Relaxed surfaces of Mg6AlO8 (Fm-3m)

Miller indices refer to the conventional cell with roughly a = 8.5 Å. A slab's termination, or an adsorbate's site, needn't be the most stable one. Unless it was free, the lattice is the bulk crystal's, which may come from another functional.

A (100) slab with O added as an adsorbate (2 Al, 12 Mg and 17 O atoms, net moment 1.2 μB), relaxed in RPBE with the first 15 atoms held:
31
Lattice="6.0374 0 0 0 6.0374 0 0 0 20.9134" pbc="T T F"
O 0 0 5.824
O 3.019 0 6.096
O 0 3.019 6.096
Mg 1.476 1.476 6.17
Mg 4.561 1.476 6.17
O 3.019 3.019 6.173
Mg 1.476 4.561 6.17
Mg 4.561 4.561 6.17
Mg 3.019 0 8.234
O 1.643 1.643 8.234
O 4.394 1.643 8.234
Mg 0 3.019 8.234
Al 3.019 3.019 8.234
O 1.643 4.394 8.234
O 4.394 4.394 8.234
O 3.032 3.031 10.215
Mg 4.537 4.54 10.222
Mg 1.553 1.548 10.317
Mg 4.533 1.518 10.357
Mg 1.517 4.524 10.376
O 6.011 3.038 10.469
O 3.044 6.013 10.493
O 6.022 6.021 10.538
Al 0.186 0.178 12.341
O 1.453 1.443 12.506
Mg 3.001 0.247 12.645
Mg 0.166 2.945 12.608
O 4.78 1.172 12.676
O 1.088 4.729 12.684
O 4.367 4.172 12.987
O 3.731 4.663 14.012

A (100) slab with O added as an adsorbate (2 Al, 12 Mg and 17 O atoms, net moment 1.9 μB), relaxed in RPBE with the first 15 atoms held:
31
Lattice="6.0374 0 0 0 6.0374 0 0 0 20.9134" pbc="T T F"
Mg 3.019 0 5.851
O 1.331 1.331 5.854
O 4.706 1.331 5.854
Mg 0 3.019 5.851
O 1.331 4.706 5.854
O 4.706 4.706 5.854
Al 0 0 6.018
O 0 0 7.855
O 3.019 0 8.045
Mg 1.509 1.509 8.045
Mg 4.528 1.509 8.045
O 0 3.019 8.045
Mg 1.509 4.528 8.045
Mg 4.528 4.528 8.045
O 3.019 3.019 8.234
Al 3.019 3.019 10.088
Mg 3.025 0 10.176
O 1.653 1.663 10.227
O 4.382 1.66 10.235
Mg 6.029 3.019 10.186
O 1.653 4.375 10.227
O 4.382 4.377 10.235
O 3.01 0 12.262
Mg 1.578 1.6 12.278
Mg 4.433 1.598 12.3
O 6.024 3.019 12.348
Mg 1.578 4.438 12.278
Mg 4.433 4.44 12.3
O 3.006 3.019 12.469
O 0.599 0 13.178
O 5.269 0 13.424

A (100) slab (2 Al, 12 Mg and 16 O atoms, net moment 1.5 μB), relaxed in RPBE with the first 15 atoms held:
30
Lattice="6.0374 0 0 0 6.0374 0 0 0 20.9134" pbc="T T F"
Mg 3.019 0 5.851
O 1.331 1.331 5.854
O 4.706 1.331 5.854
Mg 0 3.019 5.851
O 1.331 4.706 5.854
O 4.706 4.706 5.854
Al 0 0 6.018
O 0 0 7.855
O 3.019 0 8.045
Mg 1.509 1.509 8.045
Mg 4.528 1.509 8.045
O 0 3.019 8.045
Mg 1.509 4.528 8.045
Mg 4.528 4.528 8.045
O 3.019 3.019 8.234
Mg 3.017 0 10.171
O 1.65 1.649 10.182
O 4.39 1.648 10.181
Mg 0.002 3.019 10.17
Al 3.022 3.019 10.189
O 1.65 4.389 10.182
O 4.39 4.389 10.181
Mg 1.476 1.475 12.247
Mg 4.565 1.474 12.242
O 3.021 3.019 12.248
Mg 1.476 4.562 12.247
Mg 4.565 4.564 12.242
O 3.019 0 12.312
O 0.003 3.019 12.312
O 0.001 0 12.596

A (100) slab with CO added as an adsorbate (2 Al, 1 C, 12 Mg and 17 O atoms), relaxed in RPBE with the first 15 atoms held:
32
Lattice="6.0374 0 0 0 6.0374 0 0 0 20.9134" pbc="T T F"
O 0 0 5.824
O 3.019 0 6.096
O 0 3.019 6.096
Mg 1.476 1.476 6.17
Mg 4.561 1.476 6.17
O 3.019 3.019 6.173
Mg 1.476 4.561 6.17
Mg 4.561 4.561 6.17
Mg 3.019 0 8.234
O 1.643 1.643 8.234
O 4.394 1.643 8.234
Mg 0 3.019 8.234
Al 3.019 3.019 8.234
O 1.643 4.394 8.234
O 4.394 4.394 8.234
Mg 4.594 1.436 10.229
Mg 1.448 4.615 10.287
Mg 4.603 4.595 10.328
Mg 1.445 1.472 10.364
O 0.006 3.048 10.382
O 3.012 6.01 10.366
O 6.014 0.043 10.451
O 3.089 2.941 11.009
O 4.268 1.538 12.337
C 3.413 2.564 12.35
Al 0.107 5.983 12.304
O 1.373 4.754 12.382
Mg 3.028 5.772 12.544
O 1.056 1.387 12.584
Mg 0.203 3.171 12.559
O 4.798 4.866 12.571
O 3.025 3.08 13.374

A (100) slab with CO added as an adsorbate (2 Al, 1 C, 12 Mg and 17 O atoms), relaxed in RPBE with the first 15 atoms held:
32
Lattice="6.0374 0 0 0 6.0374 0 0 0 20.9134" pbc="T T F"
O 0 0 5.824
O 3.019 0 6.096
O 0 3.019 6.096
Mg 1.476 1.476 6.17
Mg 4.561 1.476 6.17
O 3.019 3.019 6.173
Mg 1.476 4.561 6.17
Mg 4.561 4.561 6.17
Mg 3.019 0 8.234
O 1.643 1.643 8.234
O 4.394 1.643 8.234
Mg 0 3.019 8.234
Al 3.019 3.019 8.234
O 1.643 4.394 8.234
O 4.394 4.394 8.234
Mg 4.519 1.521 10.209
Mg 4.529 4.527 10.227
Mg 1.537 1.508 10.279
O 3.044 3.007 10.292
Mg 1.581 4.474 10.329
O 3.051 0.026 10.577
O 6.006 2.991 10.618
O 5.938 0.038 10.66
Al 0.267 5.924 12.385
O 1.433 4.619 12.463
O 1.298 1.244 12.816
Mg 0.506 2.982 12.762
Mg 2.821 5.974 12.847
O 4.755 5.53 13.184
O 5.086 3.418 14.064
C 4.373 4.464 14.085
O 3.311 4.72 14.674

A (100) slab (2 Al, 12 Mg and 16 O atoms, net moment 1.5 μB), relaxed in RPBE with the first 15 atoms held:
30
Lattice="6.0374 0 0 0 6.0374 0 0 0 20.9134" pbc="T T F"
O 0 0 5.824
O 3.019 0 6.096
O 0 3.019 6.096
Mg 1.476 1.476 6.17
Mg 4.561 1.476 6.17
O 3.019 3.019 6.173
Mg 1.476 4.561 6.17
Mg 4.561 4.561 6.17
Mg 3.019 0 8.234
O 1.643 1.643 8.234
O 4.394 1.643 8.234
Mg 0 3.019 8.234
Al 3.019 3.019 8.234
O 1.643 4.394 8.234
O 4.394 4.394 8.234
O 3.018 3.019 10.184
O 3.019 0.003 10.396
Mg 1.512 1.514 10.362
Mg 4.525 1.514 10.365
O 6.036 3.019 10.391
Mg 1.513 4.523 10.359
Mg 4.525 4.523 10.36
O 0.002 6.034 10.477
Al 0.006 6.022 12.339
O 1.309 1.338 12.538
O 4.727 1.325 12.539
O 1.333 4.707 12.534
O 4.701 4.717 12.535
Mg 0.02 3.039 12.551
Mg 3.011 5.989 12.55

A (100) slab with H added as an adsorbate (2 Al, 1 H, 12 Mg and 16 O atoms, net moment 0.4 μB), relaxed in RPBE with the first 15 atoms held:
31
Lattice="6.0374 0 0 0 6.0374 0 0 0 20.9134" pbc="T T F"
O 0 0 5.824
O 3.019 0 6.096
O 0 3.019 6.096
Mg 1.476 1.476 6.17
Mg 4.561 1.476 6.17
O 3.019 3.019 6.173
Mg 1.476 4.561 6.17
Mg 4.561 4.561 6.17
Mg 3.019 0 8.234
O 1.643 1.643 8.234
O 4.394 1.643 8.234
Mg 0 3.019 8.234
Al 3.019 3.019 8.234
O 1.643 4.394 8.234
O 4.394 4.394 8.234
O 3.018 3.018 10.178
Mg 1.542 1.542 10.339
Mg 4.511 4.511 10.349
Mg 4.538 1.495 10.36
O 6.033 3.017 10.402
Mg 1.495 4.538 10.36
O 3.017 6.033 10.402
O 6.017 6.017 10.541
Al 0.177 0.177 12.359
O 1.453 1.453 12.493
Mg 3.026 0.076 12.561
O 4.759 1.201 12.644
Mg 0.076 3.026 12.561
O 4.346 4.346 12.554
O 1.201 4.759 12.644
H 3.665 3.665 12.709

A (100) slab (3 Al, 18 Mg and 24 O atoms, net moment 2.6 μB), relaxed in r2SCAN with the first 15 atoms held:
45
Lattice="5.907 0 0 0 5.907 0 0 0 24.9436" pbc="T T F"
O 2.954 2.954 11.337
O 2.954 0 11.518
Mg 1.477 1.477 11.518
Mg 4.43 1.477 11.518
O 0 2.954 11.518
Mg 1.477 4.43 11.518
Mg 4.43 4.43 11.518
O 0 0 11.7
Al 0 0 13.607
Mg 2.954 0 13.607
O 1.348 1.348 13.607
O 4.559 1.348 13.607
Mg 0 2.954 13.607
O 1.348 4.559 13.607
O 4.559 4.559 13.607
O 0 0 7.085
O 2.954 0 7.343
O 0 2.954 7.343
Mg 1.446 1.446 7.405
Mg 4.461 1.446 7.405
O 2.954 2.954 7.417
Mg 1.446 4.461 7.405
Mg 4.461 4.461 7.405
Mg 2.954 0 9.44
O 1.609 1.609 9.43
O 4.298 1.609 9.43
Mg 0 2.954 9.44
Al 2.954 2.954 9.418
O 1.609 4.298 9.43
O 4.298 4.298 9.43
O 0 0 15.523
O 2.954 0 15.719
Mg 1.474 1.474 15.684
Mg 4.433 1.474 15.684
O 0 2.954 15.719
Mg 1.474 4.433 15.684
Mg 4.433 4.433 15.684
O 2.954 2.954 15.793
Al 2.954 2.954 17.628
Mg 2.954 0 17.832
O 1.654 1.654 17.809
O 4.253 1.654 17.809
Mg 0 2.954 17.832
O 1.654 4.253 17.809
O 4.253 4.253 17.809
